Relaxed surfaces of ScZrSn2Ba2 (P-4m2)

Miller indices refer to the conventional cell with roughly a = 4.8 Å, c = 8.8 Å. A slab's termination, or an adsorbate's site, needn't be the most stable one. Unless it was free, the lattice is the bulk crystal's, which may come from another functional.

A (001) slab (8 Ba, 4 Sc, 8 Sn and 4 Zr atoms), relaxed in r2SCAN+rVV10:
24
Lattice="6.7343 0 0 0 6.7343 0 0 0 30.8461" pbc="T T F"
Ba 5.051 1.684 7.88
Ba 1.684 5.051 7.88
Sn 1.684 1.684 9.111
Sn 5.051 5.051 9.111
Sc 0 0 10.998
Zr 3.367 0 10.991
Zr 0 3.367 10.991
Sc 3.367 3.367 10.998
Sn 5.051 1.684 12.907
Sn 1.684 5.051 12.907
Ba 1.684 1.684 14.068
Ba 5.051 5.051 14.068
Ba 5.051 1.684 16.778
Ba 1.684 5.051 16.778
Sn 1.684 1.684 17.939
Sn 5.051 5.051 17.939
Sc 0 0 19.849
Sc 3.367 3.367 19.849
Zr 3.367 0 19.855
Zr 0 3.367 19.855
Sn 5.051 1.684 21.735
Sn 1.684 5.051 21.735
Ba 1.684 1.684 22.966
Ba 5.051 5.051 22.966

A (110) slab (16 Ba, 8 Sc, 16 Sn and 8 Zr atoms), relaxed in r2SCAN+rVV10 with the first 20 atoms held:
48
Lattice="6.7343 0 0 0 17.7494 0 0 0 29.2686" pbc="T T F"
Sn 5.051 1.915 12.951
Ba 1.684 3.086 12.951
Ba 5.051 5.789 12.951
Sn 1.684 6.96 12.951
Sn 5.051 10.79 12.951
Ba 1.684 11.96 12.951
Ba 5.051 14.664 12.951
Sn 1.684 15.835 12.951
Zr 0 0 14.634
Sc 3.367 0 14.634
Zr 0 8.875 14.634
Sc 3.367 8.875 14.634
Sn 1.684 1.915 16.318
Ba 5.051 3.086 16.318
Ba 1.684 5.789 16.318
Sn 5.051 6.96 16.318
Sn 1.684 10.79 16.318
Ba 5.051 11.96 16.318
Ba 1.684 14.664 16.318
Sn 5.051 15.835 16.318
Sc 3.367 8.875 8.282
Zr 0 8.875 8.397
Ba 5.075 2.418 9.162
Ba 1.659 15.331 9.162
Ba 1.681 5.64 9.533
Ba 5.053 12.109 9.533
Sn 5.039 6.765 9.576
Sn 1.695 10.984 9.576
Sn 1.717 1.671 9.708
Sn 5.017 16.079 9.708
Zr 3.367 8.875 11.215
Sc 0 8.875 11.253
Sc 0 0 11.421
Zr 3.367 0 11.403
Sc 0 8.875 17.848
Zr 3.367 8.875 17.865
Sc 0 0 18.017
Zr 3.367 0 18.054
Sn 1.717 7.204 19.56
Sn 5.017 10.546 19.56
Sn 5.039 2.109 19.692
Ba 1.681 3.234 19.736
Ba 5.053 14.515 19.736
Sn 1.696 15.641 19.692
Ba 5.075 6.458 20.107
Ba 1.659 11.292 20.107
Zr 0 0 20.874
Sc 3.367 0 20.987

A (111) slab (16 Ba, 8 Sc, 16 Sn and 8 Zr atoms), relaxed in r2SCAN+rVV10:
48
Lattice="6.7343 0 0 0 18.984 0 0 0 27.0341" pbc="T T F"
Ba 5.065 1.061 8.033
Ba 1.697 10.553 8.033
Sn 1.715 0.057 8.191
Sn 5.083 9.549 8.191
Sc 3.363 7.293 9.029
Sc 6.73 16.785 9.029
Ba 1.661 3.701 9.133
Zr 6.715 7.284 9.108
Ba 5.028 13.193 9.133
Zr 3.348 16.776 9.108
Sn 5.035 4.826 9.571
Sn 1.668 14.318 9.571
Sn 1.705 8.436 11.223
Sn 5.072 17.928 11.223
Ba 5.062 9.482 11.66
Ba 1.694 18.974 11.66
Zr 3.375 5.971 11.916
Zr 0.008 15.463 11.916
Sc 6.715 5.967 11.965
Sc 3.348 15.459 11.965
Ba 5.05 2.472 12.253
Ba 1.683 11.964 12.253
Sn 1.678 3.604 12.759
Sn 5.045 13.096 12.759
Sn 5.045 7.018 14.275
Sn 1.678 16.51 14.275
Ba 1.683 8.15 14.781
Ba 5.05 17.642 14.781
Zr 0.008 4.652 15.118
Sc 3.348 4.656 15.07
Zr 3.375 14.144 15.118
Sc 6.715 14.148 15.07
Ba 1.694 1.141 15.374
Ba 5.062 10.633 15.374
Sn 5.072 2.187 15.811
Sn 1.705 11.679 15.811
Sn 1.668 5.797 17.463
Sn 5.035 15.289 17.463
Zr 3.348 3.338 17.926
Ba 5.028 6.922 17.901
Zr 6.715 12.83 17.926
Ba 1.661 16.414 17.901
Sc 6.73 3.33 18.005
Sc 3.363 12.822 18.005
Sn 1.715 1.074 18.843
Sn 5.083 10.566 18.843
Ba 5.065 0.07 19.002
Ba 1.697 9.562 19.002

A (101) slab (24 Ba, 12 Sc, 24 Sn and 12 Zr atoms), relaxed in r2SCAN+rVV10 with the first 24 atoms held:
72
Lattice="9.5238 0 0 0 20.1431 0 0 0 27.749" pbc="T T F"
Sc 0 3.317 12.096
Sc 4.762 3.317 12.096
Sc 0 13.389 12.096
Sc 4.762 13.389 12.096
Sn 2.381 5.005 13.001
Sn 7.143 5.005 13.001
Sn 2.381 15.076 13.001
Sn 7.143 15.076 13.001
Sn 0 0.504 13.289
Sn 4.762 0.504 13.289
Sn 0 10.576 13.289
Sn 4.762 10.576 13.289
Zr 2.381 2.191 14.194
Zr 7.143 2.191 14.194
Zr 2.381 12.263 14.194
Zr 7.143 12.263 14.194
Ba 2.381 8.418 14.833
Ba 7.143 8.418 14.833
Ba 2.381 18.49 14.833
Ba 7.143 18.49 14.833
Ba 0 4.91 15.653
Ba 4.762 4.91 15.653
Ba 0 14.982 15.653
Ba 4.762 14.982 15.653
Sc 0 6.049 8.166
Sc 4.762 6.049 8.166
Sc 0 16.121 8.166
Sc 4.762 16.121 8.166
Sn 2.381 7.443 8.978
Sn 7.143 7.443 8.978
Sn 2.381 17.514 8.978
Sn 7.143 17.514 8.978
Sn 0 3.284 9.141
Sn 4.762 3.284 9.141
Sn 0 13.356 9.141
Sn 4.762 13.356 9.141
Zr 2.381 4.679 10.026
Zr 7.143 4.679 10.026
Zr 2.381 14.751 10.026
Zr 7.143 14.751 10.026
Ba 2.381 0.773 10.205
Ba 7.143 0.773 10.205
Ba 2.381 10.844 10.205
Ba 7.143 10.844 10.205
Ba 0 7.309 11.596
Ba 4.762 7.309 11.596
Ba 0 17.381 11.596
Ba 4.762 17.381 11.596
Sc 0 1.11 16.194
Sc 4.762 1.11 16.194
Sc 0 11.181 16.194
Sc 4.762 11.181 16.194
Sn 2.381 2.852 17.235
Sn 7.143 2.852 17.235
Sn 2.381 12.923 17.235
Sn 7.143 12.923 17.235
Sn 0 8.312 17.634
Sn 4.762 8.312 17.634
Sn 0 18.384 17.634
Sn 4.762 18.384 17.634
Zr 2.381 10.013 17.899
Zr 7.143 10.013 17.899
Zr 2.381 20.085 17.899
Zr 7.143 20.085 17.899
Ba 2.381 6.173 19.19
Ba 7.143 6.173 19.19
Ba 2.381 16.245 19.19
Ba 7.143 16.245 19.19
Ba 0 2.092 19.801
Ba 4.762 2.092 19.801
Ba 0 12.163 19.801
Ba 4.762 12.163 19.801

A (201) slab (24 Ba, 12 Sc, 24 Sn and 12 Zr atoms, net moment 2.4 μB), relaxed in r2SCAN+rVV10 with the first 24 atoms held:
72
Lattice="9.5238 0 0 4.7619 18.3771 0 0 0 28.8972" pbc="T T F"
Ba 2.381 4.357 12.499
Ba 7.143 4.357 12.499
Sn 4.762 14.677 12.803
Sn 9.524 14.677 12.803
Sc 4.762 7.338 13.299
Sc 9.524 7.338 13.299
Zr 7.143 16.526 13.299
Zr 11.905 16.526 13.299
Sn 2.381 9.187 13.795
Sn 7.143 9.187 13.795
Ba 4.762 1.129 14.098
Ba 9.524 1.129 14.098
Ba 7.143 12.929 14.799
Ba 11.905 12.929 14.799
Sn 4.762 4.871 15.102
Sn 9.524 4.871 15.102
Zr 2.381 6.721 15.598
Zr 7.143 6.721 15.598
Sc 4.762 15.909 15.598
Sc 9.524 15.909 15.598
Sn 7.143 17.759 16.095
Sn 11.905 17.759 16.095
Ba 4.762 9.701 16.398
Ba 9.524 9.701 16.398
Ba 2.381 6.378 7.759
Ba 7.143 6.378 7.759
Sn 4.762 16.427 8.253
Sn 9.524 16.427 8.253
Sc 4.762 8.878 9.037
Sc 9.524 8.878 9.037
Zr 7.143 17.704 8.972
Zr 11.905 17.704 8.972
Ba 4.762 2.196 9.226
Ba 9.524 2.196 9.226
Sn 7.143 10.401 9.396
Sn 11.905 10.401 9.396
Ba 7.143 14.151 9.814
Ba 11.905 14.151 9.814
Sn 4.762 6.151 10.386
Sn 9.524 6.151 10.386
Zr 2.381 7.933 11.118
Zr 7.143 7.933 11.118
Sc 4.762 17.18 11.178
Sc 9.524 17.18 11.178
Sn 2.381 0.735 11.556
Sn 7.143 0.735 11.556
Ba 4.762 11.058 11.912
Ba 9.524 11.058 11.912
Ba 2.381 3.023 17.004
Ba 7.143 3.023 17.004
Sn 4.762 13.323 17.389
Sn 9.524 13.323 17.389
Zr 7.143 15.252 17.74
Zr 11.905 15.252 17.74
Sc 4.762 6.148 17.758
Sc 9.524 6.148 17.758
Sn 2.381 7.996 18.465
Sn 7.143 7.996 18.465
Ba 4.762 18.26 19.087
Ba 9.524 18.26 19.087
Ba 7.143 11.755 19.549
Ba 11.905 11.755 19.549
Sn 4.762 3.69 19.616
Sn 9.524 3.69 19.616
Zr 2.381 5.255 19.735
Zr 7.143 5.255 19.735
Sc 4.762 14.66 20.037
Sc 9.524 14.66 20.037
Sn 7.143 16.044 20.561
Sn 11.905 16.044 20.561
Ba 4.762 7.712 21.087
Ba 9.524 7.712 21.087

A (100) slab (24 Ba, 12 Sc, 24 Sn and 12 Zr atoms), relaxed in r2SCAN+rVV10 with the first 24 atoms held:
72
Lattice="9.5238 0 0 0 17.7494 0 0 0 27.7047" pbc="T T F"
Zr 2.381 0 12.662
Zr 7.143 0 12.662
Ba 0 3.086 12.662
Ba 4.762 3.086 12.662
Sn 0 6.96 12.662
Sn 4.762 6.96 12.662
Zr 2.381 8.875 12.662
Zr 7.143 8.875 12.662
Ba 0 11.96 12.662
Ba 4.762 11.96 12.662
Sn 0 15.835 12.662
Sn 4.762 15.835 12.662
Sc 0 0 15.043
Sc 4.762 0 15.043
Sn 2.381 1.915 15.043
Sn 7.143 1.915 15.043
Ba 2.381 5.789 15.043
Ba 7.143 5.789 15.043
Sc 0 8.875 15.043
Sc 4.762 8.875 15.043
Sn 2.381 10.79 15.043
Sn 7.143 10.79 15.043
Ba 2.381 14.664 15.043
Ba 7.143 14.664 15.043
Ba 0 2.784 7.701
Ba 4.762 2.784 7.701
Ba 0 11.659 7.701
Ba 4.762 11.659 7.701
Sn 0 6.994 7.941
Sn 4.762 6.994 7.941
Sn 0 15.869 7.941
Sn 4.762 15.869 7.941
Zr 2.381 8.6 8.177
Zr 7.143 8.6 8.177
Zr 2.381 17.475 8.177
Zr 7.143 17.475 8.177
Sn 2.381 1.953 10.223
Sn 7.143 1.953 10.223
Sn 2.381 10.828 10.223
Sn 7.143 10.828 10.223
Ba 2.381 5.705 10.278
Ba 7.143 5.705 10.278
Ba 2.381 14.58 10.278
Ba 7.143 14.58 10.278
Sc 0 0.006 10.373
Sc 4.762 0.006 10.373
Sc 0 8.881 10.373
Sc 4.762 8.881 10.373
Zr 2.381 0.004 17.357
Zr 7.143 0.004 17.357
Ba 0 3.182 17.419
Ba 4.762 3.182 17.419
Zr 2.381 8.879 17.357
Zr 7.143 8.879 17.357
Ba 0 12.057 17.419
Ba 4.762 12.057 17.419
Sn 0 6.963 17.548
Sn 4.762 6.963 17.548
Sn 0 15.837 17.548
Sn 4.762 15.837 17.548
Sc 0 0.248 19.66
Sc 4.762 0.248 19.66
Sn 2.381 1.901 19.665
Sn 7.143 1.901 19.665
Sc 0 9.123 19.66
Sc 4.762 9.123 19.66
Sn 2.381 10.776 19.665
Sn 7.143 10.776 19.665
Ba 2.381 5.953 20.029
Ba 7.143 5.953 20.029
Ba 2.381 14.828 20.029
Ba 7.143 14.828 20.029

A (221) slab (32 Ba, 16 Sc, 32 Sn and 16 Zr atoms, net moment 6.2 μB), relaxed in r2SCAN+rVV10 with the first 36 atoms held:
96
Lattice="6.7343 0 0 0 36.1319 0 0 0 29.0326" pbc="T T F"
Ba 5.051 14.093 12.287
Ba 1.684 32.159 12.287
Sn 1.684 15.243 12.505
Sn 5.051 33.309 12.505
Zr 0 8.092 12.862
Sc 3.367 8.092 12.862
Sc 0 26.158 12.862
Zr 3.367 26.158 12.862
Sn 1.684 0.94 13.219
Sn 5.051 19.006 13.219
Ba 5.051 2.09 13.437
Ba 1.684 20.156 13.437
Ba 1.684 4.746 13.941
Ba 5.051 22.812 13.941
Sn 5.051 5.896 14.159
Sn 1.684 23.962 14.159
Zr 0 16.811 14.516
Sc 3.367 16.811 14.516
Sc 0 34.877 14.516
Zr 3.367 34.877 14.516
Sn 1.684 9.659 14.873
Sn 5.051 27.725 14.873
Ba 5.051 10.809 15.091
Ba 1.684 28.875 15.091
Ba 1.684 13.465 15.595
Ba 5.051 31.531 15.595
Sn 5.051 14.616 15.813
Sn 1.684 32.682 15.813
Sc 0 7.464 16.17
Zr 3.367 7.464 16.17
Zr 0 25.53 16.17
Sc 3.367 25.53 16.17
Sn 5.051 0.312 16.527
Sn 1.684 18.378 16.527
Ba 1.684 1.463 16.746
Ba 5.051 19.529 16.746
Ba 1.706 29.918 8.223
Sc 0.006 36.02 8.265
Ba 5.076 12.216 8.378
Zr 3.38 35.98 8.376
Sn 1.732 11.101 8.498
Sn 5.096 28.869 8.457
Ba 1.661 15.327 8.737
Ba 5.047 32.665 8.9
Sn 1.67 33.711 9.156
Sn 5.018 16.046 9.359
Ba 5.079 20.072 9.471
Sc 0.035 8.967 9.714
Sc 3.367 26.848 9.736
Zr 3.287 8.972 9.773
Zr 6.713 26.85 9.793
Sn 5.067 1.706 9.947
Ba 1.692 2.768 10.031
Sn 1.719 19.383 9.999
Ba 5.031 5.488 10.472
Ba 1.668 23.309 10.57
Sn 1.663 6.623 10.76
Sn 5.034 24.573 10.802
Zr 0.002 35.496 11.163
Sc 3.361 35.492 11.202
Zr 3.371 17.407 11.342
Sc 0.003 17.402 11.36
Sn 5.07 10.406 11.649
Sn 1.707 28.435 11.617
Ba 1.689 11.603 11.912
Ba 5.061 29.57 11.879
Ba 5.056 3.952 17.121
Ba 1.694 22.117 17.153
Sn 1.703 5.15 17.384
Sn 5.074 23.253 17.416
Zr 0.004 34.281 17.691
Sc 3.371 34.286 17.673
Sc 6.728 16.196 17.831
Zr 3.369 16.191 17.87
Sn 1.667 27.115 18.231
Sn 5.03 8.932 18.272
Ba 5.035 28.379 18.462
Ba 1.664 10.068 18.561
Ba 5.059 12.788 19.001
Sn 5.086 32.305 19.034
Sn 1.7 13.85 19.085
Zr 3.346 24.838 19.239
Sc 3.402 6.589 19.318
Zr 6.654 6.584 19.26
Sc 0 24.839 19.297
Ba 1.712 31.615 19.561
Sn 1.651 35.642 19.674
Sn 5.037 17.976 19.877
Ba 1.68 19.023 20.133
Ba 5.028 0.228 20.295
Sn 5.099 4.455 20.535
Sn 1.729 22.818 20.576
Ba 1.709 3.339 20.655
Zr 0.013 15.707 20.657
Sc 3.373 15.668 20.767
Ba 5.073 21.769 20.81

A (221) slab (32 Ba, 16 Sc, 32 Sn and 16 Zr atoms, net moment 6.2 μB), relaxed in r2SCAN+rVV10 with the first 36 atoms held:
96
Lattice="6.7343 0 0 0 36.1319 0 0 0 28.6757" pbc="T T F"
Ba 5.051 14.093 12.287
Ba 1.684 32.159 12.287
Sn 1.684 15.243 12.505
Sn 5.051 33.309 12.505
Zr 0 8.092 12.862
Sc 3.367 8.092 12.862
Sc 0 26.158 12.862
Zr 3.367 26.158 12.862
Sn 1.684 0.94 13.219
Sn 5.051 19.006 13.219
Ba 5.051 2.09 13.437
Ba 1.684 20.156 13.437
Ba 1.684 4.746 13.941
Ba 5.051 22.812 13.941
Sn 5.051 5.896 14.159
Sn 1.684 23.962 14.159
Zr 0 16.811 14.516
Sc 3.367 16.811 14.516
Sc 0 34.877 14.516
Zr 3.367 34.877 14.516
Sn 1.684 9.659 14.873
Sn 5.051 27.725 14.873
Ba 5.051 10.809 15.091
Ba 1.684 28.875 15.091
Ba 1.684 13.465 15.595
Ba 5.051 31.531 15.595
Sn 5.051 14.616 15.813
Sn 1.684 32.682 15.813
Sc 0 7.464 16.17
Zr 3.367 7.464 16.17
Zr 0 25.53 16.17
Sc 3.367 25.53 16.17
Sn 5.051 0.312 16.527
Sn 1.684 18.378 16.527
Ba 1.684 1.463 16.746
Ba 5.051 19.529 16.746
Ba 5.081 11.882 8.211
Ba 1.714 29.948 8.211
Sc 3.376 17.948 8.259
Sc 0.009 36.014 8.259
Zr 0.027 17.903 8.365
Zr 3.394 35.969 8.365
Sn 1.736 10.85 8.463
Sn 5.103 28.916 8.463
Ba 1.684 14.599 8.896
Ba 5.051 32.665 8.896
Sn 5.04 15.647 9.157
Sn 1.673 33.713 9.157
Sc 0.014 8.841 9.749
Sc 3.381 26.907 9.749
Zr 3.351 8.834 9.802
Zr 6.718 26.9 9.802
Sn 5.073 1.687 9.948
Sn 1.706 19.753 9.948
Ba 1.698 2.756 10.02
Ba 5.065 20.822 10.02
Ba 5.038 5.419 10.514
Ba 1.671 23.485 10.514
Sn 1.67 6.549 10.803
Sn 5.038 24.615 10.803
Zr 3.37 17.425 11.166
Sc 6.726 17.422 11.202
Zr 0.002 35.491 11.166
Sc 3.359 35.488 11.202
Sn 5.08 10.394 11.637
Sn 1.712 28.46 11.637
Ba 1.701 11.528 11.894
Ba 5.068 29.594 11.894
Ba 5.051 3.978 17.143
Ba 1.684 22.044 17.143
Sn 1.7 5.17 17.4
Sn 5.067 23.236 17.4
Sc 0.005 16.218 17.673
Zr 3.369 16.213 17.691
Zr 0.002 34.279 17.691
Sc 3.373 34.284 17.673
Sn 5.029 8.974 18.266
Sn 1.661 27.04 18.266
Ba 1.665 10.251 18.489
Ba 5.032 28.317 18.489
Sn 1.719 14.229 19.032
Sn 5.086 32.294 19.032
Zr 6.662 6.648 19.264
Sc 3.383 6.654 19.325
Sc 0.015 24.72 19.325
Zr 3.295 24.714 19.264
Ba 5.078 13.567 19.574
Ba 1.711 31.633 19.574
Sn 5.018 17.575 19.674
Sn 1.651 35.641 19.674
Ba 5.028 0.227 20.286
Ba 1.66 18.293 20.286
Ba 1.704 3.392 20.646
Sn 5.098 4.535 20.552
Ba 5.072 21.458 20.646
Sn 1.73 22.601 20.552

A (103) slab (40 Ba, 20 Sc, 40 Sn and 20 Zr atoms), relaxed in r2SCAN+rVV10 with the first 48 atoms held:
120
Lattice="9.5238 0 0 0 33.6357 0 0 0 27.848" pbc="T T F"
Zr 2.381 3.299 12.039
Zr 7.143 3.299 12.039
Zr 2.381 20.117 12.039
Zr 7.143 20.117 12.039
Ba 0 8.972 12.148
Ba 4.762 8.972 12.148
Ba 0 25.79 12.148
Ba 4.762 25.79 12.148
Sn 2.381 6.332 12.41
Sn 7.143 6.332 12.41
Sn 2.381 23.15 12.41
Sn 7.143 23.15 12.41
Sn 0 15.061 12.926
Sn 4.762 15.061 12.926
Sn 0 31.879 12.926
Sn 4.762 31.879 12.926
Ba 2.381 12.421 13.188
Ba 7.143 12.421 13.188
Ba 2.381 29.239 13.188
Ba 7.143 29.239 13.188
Sc 0 1.276 13.296
Sc 4.762 1.276 13.296
Sc 0 18.094 13.296
Sc 4.762 18.094 13.296
Zr 2.381 16.072 14.552
Zr 7.143 16.072 14.552
Zr 2.381 32.89 14.552
Zr 7.143 32.89 14.552
Ba 0 4.927 14.66
Ba 4.762 4.927 14.66
Ba 0 21.745 14.66
Ba 4.762 21.745 14.66
Sn 2.381 2.287 14.922
Sn 7.143 2.287 14.922
Sn 2.381 19.105 14.922
Sn 7.143 19.105 14.922
Sn 0 11.016 15.438
Sn 4.762 11.016 15.438
Sn 0 27.834 15.438
Sn 4.762 27.834 15.438
Ba 2.381 8.376 15.7
Ba 7.143 8.376 15.7
Ba 2.381 25.194 15.7
Ba 7.143 25.194 15.7
Sc 0 14.049 15.809
Sc 4.762 14.049 15.809
Sc 0 30.867 15.809
Sc 4.762 30.867 15.809
Ba 2.381 3.683 8.131
Ba 7.143 3.683 8.131
Sn 0 6.334 8.084
Sn 4.762 6.334 8.084
Ba 2.381 20.501 8.131
Ba 7.143 20.501 8.131
Sn 0 23.152 8.084
Sn 4.762 23.152 8.084
Sc 0 9.196 8.523
Sc 4.762 9.196 8.523
Sc 0 26.014 8.523
Sc 4.762 26.014 8.523
Ba 0 13.001 9.447
Ba 4.762 13.001 9.447
Ba 0 29.818 9.447
Ba 4.762 29.818 9.447
Zr 2.381 7.29 9.535
Zr 7.143 7.29 9.535
Zr 2.381 24.108 9.535
Zr 7.143 24.108 9.535
Sn 2.381 10.399 9.775
Sn 7.143 10.399 9.775
Sn 2.381 27.217 9.775
Sn 7.143 27.217 9.775
Sn 0 2.317 10.435
Sn 4.762 2.317 10.435
Sn 0 19.135 10.435
Sn 4.762 19.135 10.435
Ba 2.381 16.518 10.652
Ba 7.143 16.518 10.652
Ba 2.381 33.336 10.652
Ba 7.143 33.336 10.652
Sc 0 5.259 10.86
Sc 4.762 5.259 10.86
Sc 0 22.077 10.86
Sc 4.762 22.077 10.86
Zr 2.381 12.074 17.033
Zr 7.143 12.074 17.033
Zr 2.381 28.892 17.033
Zr 7.143 28.892 17.033
Ba 0 0.835 17.187
Ba 4.762 0.835 17.187
Ba 0 17.653 17.187
Ba 4.762 17.653 17.187
Sn 2.381 15.032 17.407
Sn 7.143 15.032 17.407
Sn 2.381 31.849 17.407
Sn 7.143 31.849 17.407
Sn 0 6.915 18.08
Sn 4.762 6.915 18.08
Sn 0 23.733 18.08
Sn 4.762 23.733 18.08
Sc 0 10.026 18.264
Sc 4.762 10.026 18.264
Sc 0 26.844 18.264
Sc 4.762 26.844 18.264
Ba 2.381 4.361 18.452
Ba 7.143 4.361 18.452
Ba 2.381 21.178 18.452
Ba 7.143 21.178 18.452
Zr 2.381 8.2 19.265
Zr 7.143 8.2 19.265
Zr 2.381 25.018 19.265
Zr 7.143 25.018 19.265
Ba 0 13.656 19.712
Ba 4.762 13.656 19.712
Ba 0 30.473 19.712
Ba 4.762 30.473 19.712
Sn 2.381 11.021 19.771
Sn 7.143 11.021 19.771
Sn 2.381 27.838 19.771
Sn 7.143 27.838 19.771

A (112) slab (16 Ba, 8 Sc, 16 Sn and 8 Zr atoms), relaxed in r2SCAN+rVV10:
48
Lattice="6.7343 0 0 0 22.281 0 0 0 24.8952" pbc="T T F"
Ba 5.017 10.986 7.865
Ba 5.017 22.127 7.865
Sn 1.732 5.491 8.475
Sn 1.732 16.632 8.475
Sn 1.669 0.733 8.714
Ba 5.079 6.417 8.683
Sn 1.669 11.873 8.714
Ba 5.079 17.558 8.683
Zr 3.406 3.118 8.765
Sc 6.708 3.156 8.752
Zr 3.406 14.258 8.765
Sc 6.708 14.296 8.752
Ba 1.672 8.666 10.288
Ba 1.672 19.806 10.288
Sn 5.031 9.609 11.113
Sn 5.031 20.749 11.113
Sc 3.349 0.993 11.238
Zr 6.713 0.997 11.199
Sn 5.064 3.536 11.186
Sc 3.349 12.134 11.238
Zr 6.713 12.137 11.199
Sn 5.064 14.677 11.186
Ba 1.7 4.43 11.884
Ba 1.7 15.57 11.884
Ba 5.067 6.602 13.011
Ba 5.067 17.743 13.011
Sn 1.696 7.496 13.709
Zr 3.345 10.035 13.697
Sc 6.716 10.039 13.657
Sn 1.696 18.637 13.709
Zr 3.345 21.176 13.697
Sc 6.716 21.179 13.657
Sn 1.664 1.423 13.782
Sn 1.664 12.564 13.782
Ba 5.039 2.366 14.608
Ba 5.039 13.507 14.608
Zr 0.039 7.914 16.13
Sc 3.341 7.876 16.143
Sc 3.341 19.017 16.143
Zr 0.039 19.055 16.13
Ba 1.712 4.615 16.212
Sn 5.036 10.299 16.181
Ba 1.712 15.756 16.212
Sn 5.036 21.44 16.181
Sn 5.099 5.541 16.42
Sn 5.099 16.681 16.42
Ba 1.65 0.046 17.03
Ba 1.65 11.186 17.03

A (223) slab (32 Ba, 16 Sc, 32 Sn and 16 Zr atoms), relaxed in r2SCAN+rVV10 with the first 40 atoms held:
96
Lattice="6.7343 0 0 0 40.8451 0 0 0 27.0746" pbc="T T F"
Zr 0 17.092 11.342
Sc 3.367 17.092 11.342
Sc 0 37.514 11.342
Zr 3.367 37.514 11.342
Ba 5.051 0.184 11.406
Ba 1.684 20.606 11.406
Sn 5.051 14.595 11.859
Sn 1.684 35.017 11.859
Sn 5.051 8.545 12.29
Sn 1.684 28.967 12.29
Ba 1.684 2.533 12.743
Ba 5.051 22.956 12.743
Zr 0 6.048 12.806
Sc 3.367 6.048 12.806
Sc 0 26.47 12.806
Zr 3.367 26.47 12.806
Ba 1.684 9.562 12.869
Ba 5.051 29.985 12.869
Sn 5.051 3.551 13.322
Sn 1.684 23.973 13.322
Sn 1.684 17.923 13.753
Sn 5.051 38.346 13.753
Ba 5.051 11.912 14.206
Ba 1.684 32.334 14.206
Sc 0 15.426 14.269
Zr 3.367 15.426 14.269
Ba 5.051 18.941 14.332
Zr 0 35.849 14.269
Sc 3.367 35.849 14.269
Ba 1.684 39.363 14.332
Sn 1.684 12.929 14.785
Sn 5.051 33.352 14.785
Sn 1.684 6.879 15.216
Sn 5.051 27.302 15.216
Ba 5.051 0.868 15.669
Sc 0 4.382 15.732
Zr 3.367 4.382 15.732
Ba 1.684 21.29 15.669
Zr 0 24.805 15.732
Sc 3.367 24.805 15.732
Sn 5.11 0.776 8
Sn 1.743 21.198 8
Ba 1.716 1.855 8.14
Ba 5.083 22.278 8.14
Ba 5.03 15.42 8.321
Ba 1.663 35.842 8.321
Sc 6.71 18.892 8.541
Sc 3.342 39.315 8.541
Zr 3.407 18.86 8.582
Zr 0.04 39.283 8.582
Sn 1.672 16.47 8.934
Sn 5.039 36.892 8.934
Sn 1.71 10.014 9.43
Sn 5.077 30.436 9.43
Ba 5.063 10.975 9.648
Ba 1.696 31.398 9.648
Ba 5.037 4.139 9.735
Ba 1.669 24.561 9.735
Sc 6.734 7.653 10.018
Sc 3.366 28.075 10.018
Zr 3.328 7.652 10.056
Zr 6.695 28.075 10.056
Sn 1.667 5.16 10.334
Sn 5.035 25.582 10.334
Sn 5.071 19.658 10.89
Sn 1.704 40.08 10.89
Ba 1.681 13.528 11.104
Ba 5.048 33.95 11.104
Ba 5.049 7.947 15.971
Ba 1.682 28.369 15.971
Sn 1.704 1.817 16.186
Sn 5.071 22.24 16.186
Sn 5.035 16.311 16.74
Sn 1.668 36.734 16.74
Zr 6.698 13.82 17.02
Zr 3.331 34.243 17.02
Sc 3.366 13.819 17.056
Sc 6.733 34.241 17.056
Ba 1.671 17.335 17.338
Ba 5.038 37.757 17.338
Ba 1.697 10.499 17.426
Ba 5.064 30.922 17.426
Sn 5.078 11.459 17.645
Sn 1.71 31.881 17.645
Sn 5.039 5.002 18.14
Sn 1.672 25.424 18.14
Zr 0.042 2.613 18.495
Sc 3.344 2.58 18.536
Zr 3.409 23.036 18.495
Sc 6.711 23.002 18.536
Ba 1.664 6.053 18.753
Ba 5.031 26.476 18.753
Ba 5.085 19.616 18.936
Ba 1.718 40.039 18.936
Sn 5.112 0.274 19.075
Sn 1.745 20.696 19.075
